Relaxed point defects in AlZn2SiPSe4 (C222)

Each is one defect in a periodic cell, named by the atoms that it adds and removes. Nearby atoms may have rearranged, and its site needn't be the most stable one. Unless it was free, the lattice is the bulk crystal's, which may come from another functional.

Al in place of one Se atom (Al9P8Se31Si8Zn16, charge -1), loosely relaxed in r2SCAN:
72
Lattice="0 0 -11.0649 10.5962 0 -5.5324 2.649 -13.8174 0" pbc="T T T"
Se 12.227 -9.567 -15.064
Se 9.366 -1.446 -15.108
Zn 7.946 -5.608 -13.861
Al 10.643 -13.783 -13.806
Zn 10.581 -8.144 -13.839
Se 4.172 -4.15 -12.56
Se 6.708 -12.386 -12.511
Se 12.043 -12.322 -12.481
Se 9.095 -9.617 -12.541
Se 9.42 -4.148 -12.492
Se 6.577 -1.419 -12.525
P 6.611 -6.916 -12.444
P 11.848 -6.839 -12.372
Si 5.3 -5.583 -11.15
Zn 5.347 -10.914 -11.062
Si 2.709 -8.157 -11.056
Si 7.97 -8.175 -11.133
Si 10.55 -5.569 -11.082
Zn 2.655 -2.916 -11.067
Zn 7.934 -2.838 -11.054
Zn 10.577 -10.912 -11.04
Al 0.032 -0.006 -11.04
Al 5.307 -0.005 -11.046
P 9.247 -6.881 -9.78
P 4.027 -6.837 -9.809
Se 6.904 -9.59 -9.714
Se 1.116 -4.223 -9.66
Se 6.414 -4.191 -9.692
Se 3.972 -12.38 -9.592
Se 9.21 -12.375 -9.59
Se 12.055 -9.609 -9.622
Se 4.061 -1.489 -9.609
Se 9.344 -1.442 -9.591
Zn 5.249 -8.275 -8.437
Al 10.617 -13.805 -8.269
Zn 10.571 -8.195 -8.316
Zn 2.645 -5.641 -8.305
Zn 7.904 -5.623 -8.306
Al 2.716 -0.022 -8.27
Al 3.822 -9.691 -7.162
Se 6.791 -12.45 -6.967
Se 4.167 -4.212 -6.965
Se 9.48 -4.219 -6.96
Se 6.613 -1.489 -6.974
Se 1.274 -1.442 -6.973
Se 12.008 -12.354 -6.939
Se 9.125 -9.632 -6.903
P 6.581 -6.967 -6.909
Zn 5.11 -11.106 -5.704
Si 2.555 -8.239 -5.636
Si 7.898 -8.225 -5.559
Si 5.273 -5.681 -5.576
Al 2.691 -13.809 -5.484
Si 10.592 -5.646 -5.548
Zn 2.657 -2.896 -5.531
Zn 7.991 -2.906 -5.515
Al 5.352 -0.054 -5.503
Zn 10.652 -10.918 -5.446
P 3.913 -6.945 -4.287
P 9.24 -6.923 -4.259
Se 6.723 -9.668 -4.23
Se 6.416 -4.243 -4.171
Se 1.105 -4.178 -4.123
Se 4.069 -1.495 -4.055
Se 3.92 -12.429 -3.977
Se 9.229 -12.366 -4.045
Zn 5.279 -8.22 -2.85
Zn 2.649 -5.622 -2.806
Al 2.675 -0.054 -2.729
Se 3.788 -9.618 -1.398
Se 1.256 -1.486 -1.429
P 1.332 -6.928 -1.312

Al in place of one Se atom (Al9P8Se31Si8Zn16, charge -3), relaxed in r2SCAN:
72
Lattice="0 0 -11.0649 10.5962 0 -5.5324 2.649 -13.8174 0" pbc="T T T"
Se 9.355 -1.468 -15.125
Se 12.27 -9.572 -14.979
Zn 7.969 -5.624 -13.854
Zn 10.589 -8.164 -13.795
Al 7.991 -0.01 -13.786
Se 6.691 -12.394 -12.504
Se 12.053 -12.373 -12.479
Se 9.083 -9.623 -12.525
Se 4.191 -4.108 -12.536
Se 9.422 -4.138 -12.495
Se 6.544 -1.438 -12.509
P 6.614 -6.903 -12.44
P 11.863 -6.841 -12.361
Si 5.276 -5.616 -11.153
Zn 5.339 -10.881 -11.059
Zn 10.642 -10.855 -11.07
Si 7.962 -8.165 -11.117
Si 2.697 -8.132 -11.128
Si 10.569 -5.572 -11.097
Al 0.025 -0.023 -11.051
Zn 2.669 -2.916 -11.036
Zn 7.932 -2.846 -11.046
Al 5.301 -0.001 -11.037
P 4.028 -6.868 -9.824
P 9.259 -6.872 -9.783
Se 6.877 -9.571 -9.688
Se 1.122 -4.24 -9.665
Se 6.418 -4.199 -9.699
Se 3.961 -12.39 -9.609
Se 9.243 -12.367 -9.619
Se 12.065 -9.578 -9.613
Se 4.057 -1.464 -9.582
Se 9.341 -1.456 -9.57
Al 10.614 -13.798 -8.263
Zn 5.133 -8.352 -8.33
Zn 10.603 -8.152 -8.308
Zn 2.659 -5.685 -8.31
Zn 7.884 -5.657 -8.315
Al 5.368 -13.801 -8.247
Al 3.52 -9.84 -7.302
Se 4.188 -4.244 -6.964
Se 9.447 -4.222 -6.97
Se 6.591 -1.474 -6.977
Se 1.291 -1.447 -6.99
Se 6.765 -12.395 -6.943
Se 11.992 -12.359 -6.917
Se 9.181 -9.608 -6.889
P 6.574 -6.994 -6.913
Zn 5.039 -10.888 -5.724
Si 2.623 -8.286 -5.706
Si 7.921 -8.217 -5.561
Si 5.277 -5.722 -5.561
Si 10.594 -5.648 -5.578
Zn 2.675 -2.911 -5.56
Zn 7.961 -2.918 -5.525
Al 0.044 -0.03 -5.479
Al 5.335 -0.022 -5.51
Zn 10.693 -10.868 -5.368
P 3.916 -6.952 -4.263
P 9.272 -6.922 -4.256
Se 6.769 -9.66 -4.22
Se 6.417 -4.263 -4.166
Se 1.119 -4.156 -4.144
Se 4.068 -1.491 -4.071
Se 3.933 -12.445 -4.005
Se 9.238 -12.391 -4.035
Zn 5.302 -8.214 -2.845
Zn 2.705 -5.575 -2.811
Al 2.664 -0.06 -2.738
Se 3.819 -9.618 -1.439
P 1.358 -6.834 -1.372
Se 1.276 -1.503 -1.417

Al in place of one Se atom (Al9P8Se31Si8Zn16, charge +2, atomic moments summing to 0.5 μB), loosely relaxed in r2SCAN:
72
Lattice="0 0 -11.0649 10.5962 0 -5.5324 2.649 -13.8174 0" pbc="T T T"
Se 12.115 -9.543 -15.087
Se 9.379 -1.418 -15.122
Al 10.669 -13.745 -13.862
Zn 10.486 -8.104 -13.775
Zn 7.919 -5.584 -13.823
Se 6.723 -12.348 -12.528
Se 12.092 -12.184 -12.478
Se 9.042 -9.616 -12.497
Se 4.162 -4.233 -12.491
Se 9.455 -4.171 -12.479
Se 6.654 -1.365 -12.524
P 6.605 -6.907 -12.376
P 11.855 -6.855 -12.379
Al 2.656 -13.787 -11.051
Al 7.973 -13.801 -11.067
Zn 5.363 -10.915 -11.091
Si 7.953 -8.169 -11.074
Si 2.702 -8.144 -11.058
Si 5.317 -5.602 -11.054
Zn 2.647 -2.893 -11.08
Zn 7.973 -2.846 -11.053
Zn 10.526 -10.86 -11
Si 10.566 -5.575 -11.042
Se 6.891 -9.655 -9.662
P 3.984 -6.898 -9.712
P 9.261 -6.895 -9.745
Se 1.116 -4.19 -9.656
Se 6.43 -4.172 -9.65
Se 9.225 -12.368 -9.594
Se 12.098 -9.624 -9.637
Se 4.06 -1.457 -9.633
Se 9.389 -1.399 -9.618
Se 3.968 -12.3 -9.546
Zn 5.346 -8.287 -8.39
Al 10.636 -13.802 -8.285
Zn 10.598 -8.187 -8.301
Zn 2.624 -5.588 -8.283
Zn 7.89 -5.639 -8.293
Al 2.717 -0.026 -8.278
Al 3.155 -10.193 -7.709
Se 6.824 -12.388 -7.039
Se 12.044 -12.322 -6.99
Se 4.166 -4.192 -6.955
Se 9.439 -4.228 -6.952
Se 6.606 -1.46 -6.982
Se 1.278 -1.424 -6.981
Se 9.131 -9.619 -6.899
P 6.555 -6.987 -6.858
P 11.918 -6.922 -6.818
Si 2.54 -8.272 -5.654
Si 5.249 -5.656 -5.552
Al 2.732 -13.785 -5.503
Zn 10.606 -11.02 -5.53
Si 7.941 -8.2 -5.542
Si 10.585 -5.613 -5.528
Zn 2.653 -2.89 -5.507
Zn 7.95 -2.905 -5.506
Al 5.364 -0.041 -5.501
Zn 5.546 -11.197 -5.435
P 3.911 -6.997 -4.316
P 9.226 -6.883 -4.236
Se 6.769 -9.597 -4.134
Se 1.12 -4.188 -4.086
Se 6.377 -4.23 -4.136
Se 4.052 -1.449 -4.054
Se 3.924 -12.3 -4.042
Se 9.212 -12.328 -4.037
Zn 5.246 -8.167 -2.776
Zn 2.643 -5.661 -2.801
Al 5.328 -13.808 -2.741
Se 3.774 -9.616 -1.373
Se 1.261 -1.414 -1.435

Al in place of one Se atom (Al9P8Se31Si8Zn16, charge +4, atomic moments summing to 0.5 μB), loosely relaxed in r2SCAN:
72
Lattice="0 0 -11.0649 10.5962 0 -5.5324 2.649 -13.8174 0" pbc="T T T"
Se 12.053 -9.622 -15.398
Se 9.391 -1.558 -15.147
Zn 7.961 -5.609 -13.863
Al 7.913 -0.107 -13.942
Zn 10.545 -8.18 -13.805
Al 12.45 -10.281 -13.14
Se 6.571 -1.487 -12.553
Se 11.996 -12.556 -12.496
Se 6.668 -12.421 -12.533
Se 9.019 -9.613 -12.497
Se 4.205 -4.185 -12.51
Se 9.494 -4.212 -12.515
P 6.643 -6.902 -12.399
Zn 5.664 -10.536 -11.453
Si 2.777 -8.136 -11.167
Si 7.977 -8.136 -11.069
Si 5.338 -5.594 -11.101
Si 10.612 -5.615 -11.087
Zn 2.631 -3.021 -11.064
Zn 7.96 -2.936 -11.104
Al 5.342 -0.004 -11.105
Zn 10.538 -10.843 -11.043
P 4.006 -6.882 -9.79
P 9.317 -6.903 -9.763
Se 12.16 -9.641 -9.659
Se 6.44 -4.194 -9.662
Se 4.03 -1.476 -9.71
Se 9.179 -12.335 -9.65
Se 6.888 -9.614 -9.648
Se 1.112 -4.238 -9.638
Se 9.335 -1.496 -9.627
Zn 5.422 -8.099 -8.422
Al 7.904 -0.012 -8.421
Zn 10.612 -8.215 -8.307
Zn 2.667 -5.614 -8.319
Zn 7.971 -5.603 -8.335
Al 3.073 -0.422 -7.894
Se 12.02 -12.4 -7.102
Se 6.796 -12.372 -7.011
Se 9.079 -9.645 -6.991
Se 4.208 -4.222 -6.987
Se 9.512 -4.231 -6.97
Se 1.266 -1.586 -7.028
Se 6.601 -1.467 -7.001
Se 3.979 -9.548 -6.872
P 1.353 -6.92 -6.863
P 6.669 -6.906 -6.859
Al 10.144 -0.504 -6.017
Zn 10.503 -11.112 -5.673
Si 7.975 -8.213 -5.562
Si 5.327 -5.628 -5.561
Zn 7.93 -3.031 -5.561
Si 2.648 -8.131 -5.478
Si 10.618 -5.656 -5.542
Zn 2.71 -2.997 -5.5
Al 0.137 -0.141 -5.473
Al 5.384 -0.037 -5.499
Zn 5.422 -11.113 -5.429
P 4.005 -6.881 -4.22
P 9.279 -6.927 -4.243
Se 3.899 -12.398 -4.065
Se 6.856 -9.64 -4.14
Se 1.133 -4.214 -4.119
Se 6.406 -4.211 -4.113
Se 4.074 -1.474 -4.099
Se 9.218 -12.353 -4.04
Zn 5.353 -8.188 -2.826
Zn 2.676 -5.59 -2.77
Al 2.661 -0.046 -2.797
Se 3.783 -9.647 -1.512
Se 1.322 -1.585 -1.538
P 1.357 -6.922 -1.34

Al in place of one Se atom (Al9P8Se31Si8Zn16, charge -2, atomic moments summing to 0.4 μB), loosely relaxed in r2SCAN:
72
Lattice="0 0 -11.0649 10.5962 0 -5.5324 2.649 -13.8174 0" pbc="T T T"
Se 12.205 -9.579 -15.115
Se 9.371 -1.465 -15.109
Zn 7.954 -5.608 -13.86
Zn 10.606 -8.147 -13.819
Al 7.971 -0.009 -13.805
Se 6.703 -12.388 -12.511
Se 12.013 -12.386 -12.488
Se 9.104 -9.618 -12.529
Se 4.183 -4.122 -12.534
Se 9.42 -4.137 -12.495
Se 6.547 -1.447 -12.518
P 6.624 -6.909 -12.429
P 11.881 -6.859 -12.344
Zn 5.33 -10.907 -11.055
Si 2.699 -8.151 -11.092
Si 7.974 -8.18 -11.118
Si 5.291 -5.596 -11.138
Si 10.562 -5.575 -11.1
Zn 10.612 -10.904 -11.045
Zn 2.661 -2.901 -11.048
Zn 7.936 -2.843 -11.047
Al 0.027 -0.02 -11.049
Al 5.303 -0.004 -11.043
P 4.029 -6.867 -9.81
P 9.258 -6.875 -9.781
Se 6.878 -9.575 -9.703
Se 1.131 -4.229 -9.659
Se 6.427 -4.207 -9.682
Se 3.954 -12.396 -9.602
Se 9.217 -12.379 -9.598
Se 12.059 -9.598 -9.616
Se 4.068 -1.476 -9.587
Se 9.351 -1.453 -9.583
Al 10.615 -13.808 -8.275
Zn 5.18 -8.316 -8.328
Zn 10.585 -8.184 -8.318
Zn 2.657 -5.673 -8.3
Zn 7.902 -5.652 -8.294
Al 2.712 -0.003 -8.26
Al 3.616 -9.781 -7.255
Se 6.764 -12.42 -6.953
Se 4.183 -4.23 -6.957
Se 9.47 -4.212 -6.958
Se 1.276 -1.451 -6.983
Se 6.598 -1.482 -6.979
Se 12.009 -12.369 -6.949
Se 9.102 -9.613 -6.927
P 6.579 -6.967 -6.888
Zn 5.084 -10.911 -5.73
Si 2.639 -8.288 -5.666
Si 10.599 -5.638 -5.556
Zn 2.675 -2.898 -5.551
Zn 10.63 -10.905 -5.471
Si 7.915 -8.209 -5.549
Si 5.28 -5.689 -5.542
Zn 7.984 -2.895 -5.518
Al 0.045 -0.003 -5.484
Al 5.332 -0.036 -5.516
P 3.918 -6.926 -4.251
P 9.268 -6.918 -4.25
Se 6.793 -9.647 -4.185
Se 6.431 -4.226 -4.161
Se 1.119 -4.173 -4.145
Se 4.074 -1.49 -4.059
Se 3.938 -12.423 -4.012
Se 9.227 -12.388 -4.05
Zn 5.304 -8.204 -2.854
Zn 2.678 -5.589 -2.797
Al 2.664 -0.045 -2.744
Se 3.801 -9.613 -1.424
Se 1.26 -1.496 -1.435
P 1.341 -6.891 -1.337

Al in place of one P atom (Al9P7Se32Si8Zn16, charge -2), relaxed in r2SCAN:
72
Lattice="0 0 -11.0649 10.5962 0 -5.5324 2.649 -13.8174 0" pbc="T T T"
Se 12.071 -9.712 -15.229
Se 9.322 -1.432 -15.147
Zn 10.701 -8.209 -13.85
Al 10.586 -13.798 -13.838
Zn 8.015 -5.64 -13.849
Se 4.187 -4.109 -12.562
Se 6.701 -12.384 -12.511
Se 11.991 -12.357 -12.528
Se 9.116 -9.594 -12.5
Se 9.507 -4.205 -12.472
Se 6.579 -1.448 -12.527
P 6.653 -6.877 -12.421
Al 2.649 -13.802 -11.061
Zn 5.289 -10.89 -11.098
Zn 10.597 -10.913 -11.07
Si 2.652 -8.235 -11.089
Si 7.925 -8.191 -11.104
Si 5.297 -5.587 -11.085
Zn 2.657 -2.924 -11.088
Zn 8 -2.86 -11.066
Al 5.302 -0.021 -11.062
Si 10.563 -5.656 -11.026
Se 6.903 -9.693 -9.703
P 9.191 -6.908 -9.749
Se 1.043 -4.121 -9.691
Se 6.476 -4.114 -9.69
Se 3.915 -12.358 -9.61
Se 9.223 -12.391 -9.615
Se 12.079 -9.593 -9.637
Al 3.969 -6.914 -9.645
Se 4.035 -1.461 -9.607
Se 9.388 -1.437 -9.609
Al 5.3 -13.815 -8.311
Zn 5.357 -8.251 -8.297
Zn 10.529 -8.174 -8.313
Zn 2.583 -5.572 -8.299
Zn 7.858 -5.608 -8.307
Al 7.961 -0.019 -8.306
Se 6.681 -12.366 -6.986
Se 11.966 -12.374 -6.989
Se 9.439 -4.221 -6.969
Se 1.272 -1.453 -6.986
Se 6.557 -1.463 -6.998
Se 3.769 -9.651 -6.881
Se 9.041 -9.615 -6.939
P 11.898 -6.947 -6.889
Se 4.181 -4.176 -6.897
P 1.318 -6.881 -6.793
P 6.633 -6.946 -6.8
Si 10.626 -5.625 -5.571
Al 2.668 -13.802 -5.542
Zn 10.541 -10.957 -5.533
Zn 5.303 -10.917 -5.494
Si 2.652 -8.182 -5.514
Si 7.985 -8.161 -5.495
Si 5.294 -5.641 -5.523
Zn 2.649 -2.908 -5.501
Zn 7.948 -2.904 -5.54
Al 5.28 -0.02 -5.543
P 3.974 -6.909 -4.192
P 9.358 -6.908 -4.218
Se 3.912 -12.376 -4.059
Se 9.157 -12.387 -4.078
Se 6.837 -9.599 -4.104
Se 1.109 -4.217 -4.103
Se 6.46 -4.23 -4.112
Se 4.038 -1.454 -4.064
Al 2.653 -0.004 -2.752
Zn 5.29 -8.212 -2.724
Zn 2.657 -5.603 -2.725
Se 3.765 -9.714 -1.506
Se 1.25 -1.439 -1.447

Al in place of one P atom (Al9P7Se32Si8Zn16, charge -1, atomic moments summing to 0.5 μB), relaxed in r2SCAN:
72
Lattice="0 0 -11.0649 10.5962 0 -5.5324 2.649 -13.8174 0" pbc="T T T"
Se 12.052 -9.72 -15.237
Se 9.35 -1.456 -15.136
Zn 8.04 -5.609 -13.879
Al 10.597 -13.812 -13.843
Zn 10.655 -8.252 -13.834
Se 4.196 -4.117 -12.578
Se 6.694 -12.369 -12.507
Se 11.988 -12.356 -12.534
Se 9.06 -9.605 -12.468
P 6.675 -6.857 -12.463
Se 9.536 -4.198 -12.497
Se 6.582 -1.447 -12.523
P 11.897 -6.938 -12.314
Zn 5.271 -10.909 -11.094
Zn 10.578 -10.937 -11.082
Si 2.598 -8.273 -11.134
Si 7.904 -8.153 -11.095
Si 5.355 -5.551 -11.135
Zn 2.678 -2.911 -11.094
Zn 8.026 -2.849 -11.087
Al 5.303 -0.009 -11.064
Si 10.571 -5.642 -11.038
Al 3.973 -6.912 -9.751
P 9.195 -6.887 -9.753
Se 6.754 -9.556 -9.68
Se 1.196 -4.266 -9.678
Se 6.49 -4.099 -9.706
Se 3.907 -12.364 -9.612
Se 9.195 -12.365 -9.606
Se 12.072 -9.631 -9.637
Se 4.04 -1.459 -9.611
Se 9.38 -1.427 -9.609
Zn 10.509 -8.21 -8.347
Zn 7.893 -5.561 -8.306
Al 2.65 0.001 -8.313
Al 7.948 -0.005 -8.312
Zn 5.263 -8.18 -8.128
Zn 2.695 -5.653 -8.126
Se 6.688 -12.372 -6.991
Se 11.966 -12.377 -6.989
Se 9.02 -9.625 -6.957
Se 6.559 -1.466 -7.004
Se 1.261 -1.446 -6.992
Se 3.75 -9.662 -6.882
P 11.873 -6.969 -6.928
Se 4.196 -4.155 -6.879
Se 9.488 -4.215 -6.942
P 6.649 -6.883 -6.789
Si 10.642 -5.664 -5.564
Al 2.664 -13.795 -5.541
Al 13.243 -13.814 -5.532
Zn 10.524 -10.976 -5.547
Zn 5.311 -10.949 -5.503
Si 2.643 -8.205 -5.485
Si 7.975 -8.175 -5.508
Si 5.306 -5.613 -5.489
Zn 2.634 -2.859 -5.497
Zn 7.969 -2.879 -5.55
Al 5.283 -0.027 -5.544
P 3.973 -6.907 -4.192
P 9.35 -6.932 -4.223
Se 3.912 -12.37 -4.058
Se 9.162 -12.398 -4.077
Se 6.83 -9.605 -4.118
Se 1.114 -4.211 -4.114
Se 6.474 -4.192 -4.105
Se 4.04 -1.451 -4.055
Zn 5.294 -8.211 -2.734
Zn 2.649 -5.606 -2.732
Al 2.651 -0.001 -2.747
Se 3.756 -9.709 -1.513
Se 1.256 -1.454 -1.445

Al in place of one Zn atom (Al9P8Se32Si8Zn15, charge +1), relaxed in r2SCAN:
72
Lattice="0 0 -11.0649 10.5962 0 -5.5324 2.649 -13.8174 0" pbc="T T T"
Al 10.568 0.001 -16.571
Se 12.122 -9.62 -15.189
Se 9.333 -1.466 -15.129
Al 10.595 -13.811 -13.83
Zn 10.604 -8.211 -13.833
Zn 7.943 -5.61 -13.833
Se 6.689 -12.369 -12.518
Se 11.994 -12.366 -12.523
Se 9.068 -9.611 -12.478
Se 4.134 -4.168 -12.455
Se 9.479 -4.205 -12.492
Se 6.557 -1.468 -12.534
P 6.612 -6.901 -12.379
Al 7.972 -13.816 -11.093
Zn 5.302 -10.923 -11.063
Zn 10.593 -10.942 -11.073
Si 2.652 -8.198 -11.065
Si 7.941 -8.19 -11.065
Si 10.589 -5.628 -11.071
Al 2.648 -2.861 -11.063
Zn 7.97 -2.863 -11.074
Al 10.59 0.001 -11.058
Si 5.308 -5.628 -11.038
P 9.267 -6.908 -9.755
Se 12.117 -9.62 -9.657
P 3.972 -6.908 -9.747
Se 1.163 -4.173 -9.672
Se 6.433 -4.19 -9.657
Se 3.906 -12.373 -9.615
Se 9.193 -12.38 -9.606
Se 6.825 -9.616 -9.649
Se 4.013 -1.486 -9.624
Se 9.352 -1.459 -9.592
Al 5.261 -13.812 -8.272
Zn 5.306 -8.212 -8.29
Zn 10.596 -8.209 -8.309
Zn 2.686 -5.616 -8.26
Zn 7.943 -5.616 -8.3
Al 7.947 -0.008 -8.299
Se 6.691 -12.374 -7.005
Se 12.005 -12.379 -6.998
Se 1.236 -1.466 -6.991
Se 6.54 -1.462 -7.007
Se 3.78 -9.622 -6.938
Se 9.084 -9.622 -6.943
Se 4.185 -4.192 -6.932
Se 9.459 -4.191 -6.942
P 1.325 -6.91 -6.846
P 6.627 -6.91 -6.839
Si 10.581 -5.629 -5.56
Zn 10.603 -10.955 -5.532
Zn 5.306 -10.945 -5.528
Si 2.65 -8.197 -5.532
Si 7.957 -8.195 -5.534
Si 5.299 -5.631 -5.525
Zn 2.643 -2.868 -5.532
Zn 7.92 -2.864 -5.527
Al 5.301 -0.004 -5.54
P 3.97 -6.909 -4.214
P 9.281 -6.903 -4.217
Se 3.908 -12.375 -4.06
Se 9.198 -12.372 -4.076
Se 6.83 -9.616 -4.12
Se 1.11 -4.193 -4.13
Se 6.412 -4.205 -4.109
Se 4.058 -1.468 -4.075
Al 5.334 -13.814 -2.792
Zn 5.3 -8.21 -2.772
Zn 2.612 -5.613 -2.8
Se 3.774 -9.619 -1.416
Se 1.283 -1.489 -1.44
P 1.328 -6.909 -1.314

Al in place of one Si atom (Al9P8Se32Si7Zn16, charge -1), relaxed in r2SCAN:
72
Lattice="0 0 -11.0649 10.5962 0 -5.5324 2.649 -13.8174 0" pbc="T T T"
Se 12.063 -9.717 -15.112
Se 9.343 -1.441 -15.138
Zn 10.614 -8.23 -13.859
Al 10.594 -13.807 -13.837
Zn 7.942 -5.62 -13.833
Se 6.723 -12.393 -12.519
Se 11.991 -12.369 -12.516
Se 9.065 -9.603 -12.47
Se 4.172 -4.205 -12.464
Se 9.477 -4.198 -12.496
Se 6.568 -1.464 -12.535
P 6.611 -6.902 -12.375
Zn 5.314 -10.93 -11.102
Zn 10.6 -10.919 -11.07
Al 2.649 -8.272 -11.066
Si 7.932 -8.184 -11.068
Si 10.596 -5.626 -11.084
Zn 2.639 -2.889 -11.066
Zn 7.967 -2.87 -11.075
Al 5.312 -0.024 -11.064
Si 5.302 -5.62 -11.032
P 9.254 -6.892 -9.774
Se 6.818 -9.61 -9.653
Se 12.108 -9.595 -9.655
P 4.018 -6.889 -9.733
Se 1.118 -4.212 -9.669
Se 6.45 -4.169 -9.657
Se 3.921 -12.362 -9.615
Se 9.209 -12.372 -9.615
Se 4.042 -1.465 -9.604
Se 9.35 -1.454 -9.601
Al 5.299 -13.815 -8.31
Al 10.599 -13.814 -8.298
Zn 5.32 -8.163 -8.293
Zn 10.572 -8.164 -8.31
Zn 2.676 -5.614 -8.32
Zn 7.943 -5.597 -8.3
Se 6.684 -12.367 -6.988
Se 11.971 -12.36 -6.984
Se 9.074 -9.617 -6.952
Se 1.257 -1.455 -7.003
Se 6.546 -1.454 -7
Se 3.792 -9.602 -6.942
P 1.329 -6.907 -6.86
P 11.88 -6.89 -6.872
Se 4.177 -4.195 -6.935
Se 9.445 -4.169 -6.944
P 6.637 -6.893 -6.824
Si 10.589 -5.626 -5.573
Zn 5.308 -10.915 -5.524
Zn 10.582 -10.924 -5.498
Si 2.651 -8.18 -5.536
Si 7.972 -8.18 -5.536
Si 5.294 -5.62 -5.519
Zn 2.642 -2.876 -5.537
Zn 7.935 -2.86 -5.526
Al 0.004 -0.005 -5.534
Al 5.283 -0.013 -5.535
P 3.97 -6.905 -4.21
P 9.283 -6.899 -4.219
Se 3.911 -12.372 -4.085
Se 9.174 -12.388 -4.079
Se 6.833 -9.587 -4.128
Se 1.115 -4.197 -4.139
Se 6.42 -4.193 -4.109
Se 4.031 -1.463 -4.071
Al 5.303 -13.812 -2.762
Zn 2.622 -5.611 -2.755
Zn 5.275 -8.226 -2.738
Se 3.832 -9.719 -1.483
Se 1.255 -1.445 -1.458
Al 2.649 -13.802 -0.002

Si in place of one Se atom (Al8P8Se31Si9Zn16, charge -2), relaxed in r2SCAN:
72
Lattice="0 0 -11.0649 10.5962 0 -5.5324 2.649 -13.8174 0" pbc="T T T"
Se 12.105 -9.601 -15.224
Se 9.346 -1.462 -15.138
Zn 10.624 -8.168 -13.823
Zn 7.953 -5.604 -13.841
Al 7.944 -0.016 -13.818
Se 6.694 -12.372 -12.522
Se 11.983 -12.391 -12.521
Se 9.103 -9.607 -12.487
Se 4.179 -4.17 -12.483
Se 9.459 -4.179 -12.479
Se 6.528 -1.461 -12.517
P 6.634 -6.902 -12.388
Al 7.944 -13.808 -11.054
Zn 5.316 -10.91 -11.056
Zn 10.642 -10.899 -11.052
Si 2.668 -8.166 -11.076
Si 7.956 -8.191 -11.072
Si 5.289 -5.627 -11.078
Si 10.607 -5.617 -11.082
Zn 7.939 -2.866 -11.06
Al 0.014 -0.004 -11.059
Zn 2.65 -2.881 -11.05
P 4.011 -6.918 -9.756
P 9.276 -6.895 -9.766
Se 6.824 -9.579 -9.666
Se 6.421 -4.202 -9.66
Se 3.919 -12.371 -9.612
Se 9.212 -12.364 -9.612
Se 12.106 -9.602 -9.629
Se 1.143 -4.216 -9.639
Se 4.042 -1.445 -9.596
Se 9.342 -1.448 -9.608
Al 5.328 -13.785 -8.269
Al 10.605 -13.806 -8.301
Zn 10.604 -8.21 -8.317
Zn 2.655 -5.67 -8.279
Zn 7.93 -5.638 -8.299
Zn 5.142 -8.34 -8.161
Si 3.607 -9.796 -7.14
Se 6.709 -12.37 -6.952
Se 11.999 -12.369 -6.982
Se 9.053 -9.597 -6.954
Se 6.573 -1.456 -6.994
Se 1.266 -1.443 -6.995
P 6.603 -6.925 -6.857
Se 4.177 -4.211 -6.94
Se 9.474 -4.211 -6.945
P 1.33 -6.916 -6.807
Zn 5.153 -10.716 -5.659
Si 2.758 -8.325 -5.661
Zn 10.58 -10.913 -5.555
Al 2.677 -13.799 -5.515
Si 7.931 -8.181 -5.528
Si 5.291 -5.655 -5.522
Si 10.613 -5.624 -5.535
Zn 2.651 -2.881 -5.542
Zn 7.954 -2.883 -5.538
Al 5.293 -0.006 -5.536
P 3.953 -6.91 -4.231
P 9.28 -6.899 -4.231
Se 3.942 -12.385 -4.066
Se 9.213 -12.382 -4.077
Se 6.848 -9.614 -4.116
Se 1.12 -4.182 -4.124
Se 6.434 -4.202 -4.134
Se 4.055 -1.475 -4.067
Zn 5.313 -8.178 -2.81
Zn 2.672 -5.6 -2.79
Al 2.648 -0.01 -2.772
Se 3.795 -9.603 -1.418
Se 1.263 -1.47 -1.45
P 1.333 -6.892 -1.329

Si in place of one Se atom (Al8P8Se31Si9Zn16, charge -1, atomic moments summing to 0.4 μB), relaxed in r2SCAN:
72
Lattice="0 0 -11.0649 10.5962 0 -5.5324 2.649 -13.8174 0" pbc="T T T"
Se 12.148 -9.591 -15.163
Se 9.35 -1.452 -15.125
Zn 7.946 -5.609 -13.855
Al 10.621 -13.797 -13.818
Zn 10.597 -8.172 -13.835
Se 6.691 -12.372 -12.511
Se 12.021 -12.351 -12.506
Se 9.086 -9.611 -12.498
Se 4.171 -4.174 -12.51
Se 9.444 -4.179 -12.482
Se 6.565 -1.432 -12.522
P 6.618 -6.904 -12.412
P 11.896 -6.886 -12.369
Al 7.951 -13.813 -11.053
Zn 5.312 -10.913 -11.057
Zn 10.604 -10.921 -11.056
Si 2.667 -8.17 -11.072
Si 7.95 -8.18 -11.095
Si 5.298 -5.605 -11.102
Si 10.583 -5.605 -11.079
Zn 2.645 -2.897 -11.059
Zn 7.941 -2.852 -11.059
Al 0.015 -0.001 -11.051
P 3.993 -6.875 -9.789
P 9.261 -6.894 -9.769
Se 6.846 -9.587 -9.681
Se 1.114 -4.212 -9.653
Se 6.42 -4.193 -9.67
Se 3.935 -12.375 -9.601
Se 9.208 -12.364 -9.6
Se 12.09 -9.615 -9.641
Se 4.045 -1.462 -9.608
Se 9.341 -1.443 -9.598
Al 5.332 -13.815 -8.276
Al 10.606 -13.804 -8.285
Zn 5.203 -8.275 -8.332
Zn 10.593 -8.206 -8.323
Zn 2.644 -5.631 -8.3
Zn 7.925 -5.622 -8.301
Se 6.737 -12.402 -6.964
Se 12.002 -12.359 -6.97
Si 3.853 -9.619 -6.985
Se 9.469 -4.204 -6.951
Se 6.578 -1.465 -6.986
Se 1.259 -1.447 -6.989
Se 9.086 -9.61 -6.935
P 6.593 -6.94 -6.886
P 11.917 -6.909 -6.856
Se 4.169 -4.209 -6.948
Zn 5.187 -10.963 -5.619
Si 2.648 -8.241 -5.603
Al 2.675 -13.808 -5.506
Zn 10.609 -10.919 -5.511
Si 7.909 -8.205 -5.544
Si 5.288 -5.659 -5.548
Si 10.59 -5.632 -5.543
Zn 2.648 -2.878 -5.535
Zn 7.955 -2.884 -5.525
Al 5.319 -0.023 -5.515
P 3.946 -6.916 -4.239
P 9.257 -6.918 -4.245
Se 9.215 -12.366 -4.061
Se 6.801 -9.645 -4.149
Se 1.109 -4.183 -4.126
Se 6.417 -4.217 -4.143
Se 4.059 -1.481 -4.059
Se 3.921 -12.4 -4.025
Zn 5.298 -8.21 -2.812
Zn 2.648 -5.608 -2.791
Al 2.662 -0.027 -2.751
Se 3.78 -9.611 -1.413
Se 1.258 -1.47 -1.441
